Relaxed structures: Sc(0001) on LiF(110) (rock salt structure)

The metal film is strained to fit the substrate, and the learned potential PET-MAD placed it. DFT then relaxed the substrate's upper half and the film's two nearest planes, with the rest of the film rigid.

The interface (36 F, 36 Li and 28 Sc atoms), relaxed in r2SCAN+rVV10:
100
Lattice="-5.619 0 0 -2.8095 -11.9197 0 0 0 28.2932" pbc="T T F"
F -5.622 -9.932 5.5
F -2.813 -9.932 5.5
F -5.622 -5.959 5.5
F -2.813 -5.959 5.5
F -5.622 -1.986 5.5
F -2.813 -1.986 5.5
Li -5.62 -7.953 5.62
Li -2.81 -7.953 5.62
Li -5.62 -3.98 5.62
Li -2.81 -3.98 5.62
Li -5.62 -0.006 5.62
Li -2.81 -0.006 5.62
Li -7.028 -9.935 6.802
Li -4.218 -9.935 6.802
Li -4.218 -5.962 6.802
Li -1.409 -5.962 6.802
Li -4.218 -1.989 6.802
Li -1.409 -1.989 6.802
F -7.026 -11.918 6.854
F -4.217 -11.918 6.854
F -7.026 -7.945 6.854
F -4.217 -7.945 6.854
F -4.217 -3.972 6.854
F -1.407 -3.972 6.854
F -5.619 -9.933 8.313
F -2.809 -9.933 8.313
Li -5.619 -7.947 8.313
Li -2.809 -7.947 8.313
F -5.619 -5.96 8.313
F -2.809 -5.96 8.313
Li -5.619 -3.973 8.313
Li -2.81 -3.973 8.313
F -5.619 -1.987 8.313
F -2.809 -1.987 8.313
Li -2.809 0 8.313
Li 0 0 8.313
Li -4.214 -9.961 9.673
Li -7.027 -9.939 9.68
F -7.026 -7.955 9.652
F -4.215 -7.957 9.717
Li -1.407 -5.972 9.667
Li -4.216 -5.945 9.662
F -4.22 -3.972 9.719
F -1.412 -3.982 9.719
Li -4.22 -1.993 9.656
Li -1.407 -1.993 9.661
F -1.405 -0.012 9.747
F -4.218 -0.012 9.752
F -5.651 -9.972 11.13
F -2.781 -9.972 11.133
Li -5.642 -7.941 11.1
Li -2.8 -7.943 11.112
F -5.638 -5.939 11.101
F -2.8 -5.943 11.099
F -5.637 -2.019 11.079
F -2.826 -2.009 11.083
Li -5.667 -4.005 11.157
Li -2.787 -4.008 11.159
Li -5.578 -0.028 11.232
Li -2.846 -0.018 11.181
F -7.023 -7.896 12.311
Li -4.227 -2.277 12.315
Li -1.422 -1.825 12.343
Li -4.202 -9.898 12.368
Li -4.204 -6.06 12.367
F -4.258 -11.851 12.547
Li -7.019 -9.698 12.475
F -4.25 -7.977 12.489
Li -7.02 -6.054 12.461
F -4.239 -4.132 12.543
F -1.435 -3.69 12.615
F -4.291 -0.481 12.739
Sc -4.341 -8.045 14.71
Sc -4.318 -11.52 14.778
Sc -4.295 -4.565 14.822
Sc -1.51 -3.272 14.782
Sc -4.37 -1.029 14.835
Sc -7.264 -9.759 15.419
Sc -1.63 -6.408 15.397
Sc -5.193 -2.966 17.418
Sc -2.381 -1.294 17.376
Sc -5.12 -9.792 17.495
Sc -5.123 -6.374 17.504
Sc -7.997 -11.563 17.615
Sc -2.375 -4.614 17.611
Sc -2.395 -8.083 17.717
Sc -4.307 -11.508 20.16
Sc -7.116 -9.805 20.16
Sc -4.306 -8.103 20.16
Sc -7.116 -6.4 20.16
Sc -4.306 -4.697 20.16
Sc -1.497 -2.994 20.16
Sc -4.307 -1.291 20.16
Sc -8.052 -11.508 22.753
Sc -5.243 -9.805 22.753
Sc -2.433 -8.103 22.753
Sc -5.243 -6.4 22.753
Sc -2.433 -4.697 22.753
Sc -5.243 -2.994 22.753
Sc -2.433 -1.291 22.753

The substrate's slab alone (36 F and 36 Li atoms), relaxed in r2SCAN+rVV10:
72
Lattice="-5.619 0 0 -2.8095 -11.9197 0 0 0 28.2932" pbc="T T F"
F -5.622 -9.932 5.5
F -2.813 -9.932 5.5
F -5.622 -5.959 5.5
F -2.813 -5.959 5.5
F -5.622 -1.986 5.5
F -2.813 -1.986 5.5
Li -5.62 -7.953 5.62
Li -2.81 -7.953 5.62
Li -5.62 -3.98 5.62
Li -2.81 -3.98 5.62
Li -5.62 -0.006 5.62
Li -2.81 -0.006 5.62
Li -7.028 -9.935 6.802
Li -4.218 -9.935 6.802
Li -4.218 -5.962 6.802
Li -1.409 -5.962 6.802
Li -4.218 -1.989 6.802
Li -1.409 -1.989 6.802
F -7.026 -11.918 6.854
F -4.217 -11.918 6.854
F -7.026 -7.945 6.854
F -4.217 -7.945 6.854
F -4.217 -3.972 6.854
F -1.407 -3.972 6.854
F -5.619 -9.933 8.313
F -2.809 -9.933 8.313
Li -5.619 -7.947 8.313
Li -2.809 -7.947 8.313
F -5.619 -5.96 8.313
F -2.809 -5.96 8.313
Li -5.619 -3.973 8.313
Li -2.81 -3.973 8.313
F -5.619 -1.987 8.313
F -2.809 -1.987 8.313
Li -2.809 0 8.313
Li 0 0 8.313
Li -7.026 -9.933 9.657
Li -4.216 -9.933 9.657
F -7.026 -7.947 9.681
F -4.216 -7.947 9.681
Li -4.216 -5.96 9.657
Li -1.407 -5.96 9.657
F -4.216 -3.973 9.681
F -1.407 -3.973 9.681
Li -4.216 -1.987 9.657
Li -1.407 -1.987 9.657
F -4.216 0 9.681
F -1.407 0 9.681
F -5.622 -9.933 11.12
F -2.812 -9.933 11.12
F -5.622 -5.96 11.12
F -2.812 -5.96 11.12
F -5.622 -1.987 11.12
F -2.812 -1.987 11.12
Li -5.622 -7.947 11.184
Li -2.812 -7.947 11.184
Li -5.622 -3.974 11.184
Li -2.812 -3.974 11.184
Li -2.812 0 11.184
Li -0.003 0 11.184
Li -7.027 -9.934 12.353
Li -4.217 -9.934 12.353
Li -4.217 -5.96 12.353
Li -1.408 -5.96 12.353
Li -4.217 -1.987 12.353
Li -1.408 -1.987 12.353
F -7.027 -7.947 12.469
F -4.218 -7.947 12.469
F -4.217 -3.974 12.469
F -1.408 -3.974 12.469
F -4.218 0 12.469
F -1.408 0 12.469

The strained film alone (28 Sc atoms), relaxed in r2SCAN+rVV10:
28
Lattice="-5.619 0 0 -2.8095 -11.9197 0 0 0 28.2932" pbc="T T F"
Sc -3.847 -11.151 14.84
Sc -6.657 -9.448 14.84
Sc -3.847 -7.745 14.84
Sc -6.657 -6.042 14.84
Sc -3.847 -4.339 14.84
Sc -1.038 -2.637 14.84
Sc -3.847 -0.934 14.84
Sc -7.506 -11.143 17.366
Sc -4.697 -9.44 17.366
Sc -1.887 -7.738 17.366
Sc -4.697 -6.035 17.366
Sc -1.887 -4.332 17.366
Sc -4.697 -2.629 17.366
Sc -1.887 -0.926 17.366
Sc -3.809 -11.146 19.971
Sc -6.618 -9.443 19.971
Sc -3.809 -7.74 19.971
Sc -6.618 -6.037 19.971
Sc -3.809 -4.335 19.971
Sc -0.999 -2.632 19.971
Sc -3.809 -0.929 19.971
Sc -7.555 -11.146 22.563
Sc -4.745 -9.443 22.563
Sc -1.936 -7.74 22.563
Sc -4.745 -6.037 22.563
Sc -1.936 -4.335 22.563
Sc -4.745 -2.632 22.563
Sc -1.936 -0.929 22.563
